Relaxed crystal structures

Bi2TiO5 (Cmc21), relaxed in PBEsol:
{"group": "Cmc2_1", "cell": {"a": 15.749, "b": 5.575, "c": 5.5}, "sites": [["Bi", "8b", 0.1696, 0.2115, 0], ["Ti", "4a", 0, 0.3108, 0.4666], ["O", "4a", 0, 0.4099, 0.7879], ["O", "8b", 0.095, 0.152, 0.3932], ["O", "8b", 0.2505, 0.0164, 0.7238]]}

Bi5TiNbWO15 (C2), relaxed in r2SCAN:
{"group": "C2", "cell": {"a": 42.217, "b": 5.489, "c": 5.439, "beta": 97.1}, "sites": [["Bi", "4c", 0.0687, -0.0071, 0.0415], ["Bi", "4c", 0.069, 0.4978, 0.5889], ["Bi", "4c", 0.1298, 0, 0.5972], ["Bi", "4c", 0.1301, 0.4921, 0.1468], ["Bi", "4c", 0.2494, 0.0168, 0.7576], ["Ti", "4c", 0.1978, 0.0668, 0.2006], ["Nb", "4c", 0.1977, 0.5691, 0.7014], ["W", "2a", 0, 0.5301, 0], ["W", "2b", 0, 0.0302, 0.5], ["O", "4c", 0.0082, 0.3209, 0.2532], ["O", "4c", 0.0082, 0.8207, 0.2624], ["O", "4c", 0.0425, 0.0999, 0.6197], ["O", "4c", 0.0425, 0.6005, 0.9619], ["O", "4c", 0.0997, 0.2759, 0.3596], ["O", "4c", 0.0992, 0.2791, 0.8588], ["O", "4c", 0.0997, 0.7755, 0.3309], ["O", "4c", 0.0989, 0.7787, 0.8299], ["O", "4c", 0.1545, 0.581, 0.5919], ["O", "4c", 0.1559, 0.0895, 0.2223], ["O", "4c", 0.1987, 0.3862, -0.001], ["O", "4c", 0.199, 0.8887, 0.9035], ["O", "4c", 0.2109, 0.3148, 0.492], ["O", "4c", 0.2106, 0.8168, 0.4338], ["O", "4c", 0.25, 0.6158, 0.8253]]}

Bi5TiNbWO15 (Cc), relaxed in r2SCAN:
{"group": "Cc", "cell": {"a": 42.279, "b": 5.435, "c": 5.478, "beta": 97.13}, "sites": [["Bi", "4a", 0.0688, 0.7291, 0.064], ["Bi", "4a", 0.4316, 0.7257, 0.4189], ["Bi", "4a", 0.1296, 0.2276, 0.1212], ["Bi", "4a", 0.3705, 0.226, 0.3648], ["Bi", "4a", 0.2432, 0.2607, 0.2565], ["Ti", "4a", 0.1953, 0.7527, 0.2593], ["Nb", "4a", 0.301, 0.7493, 0.3624], ["W", "4a", 0.0001, 0.7445, 0.5216], ["O", "4a", 0.0071, 0.958, 0.2854], ["O", "4a", 0.4927, 1.0307, 0.8411], ["O", "4a", 0.0426, 0.3168, 0.1405], ["O", "4a", 0.4573, 0.324, 0.5451], ["O", "4a", 0.099, 0.012, 0.3725], ["O", "4a", 0.4005, 0.0144, 0.6718], ["O", "4a", 0.0989, 0.5123, 0.3752], ["O", "4a", 0.4011, 0.5135, 0.6726], ["O", "4a", 0.1537, 0.8058, 0.2317], ["O", "4a", 0.3443, 0.8213, 0.4277], ["O", "4a", 0.1986, 0.5458, 0.5796], ["O", "4a", 0.3022, 0.5491, 0.6859], ["O", "4a", 0.2082, 0.0267, 0.5171], ["O", "4a", 0.2889, 0.033, 0.5961], ["O", "4a", 0.2499, 0.3241, 0.8615]]}
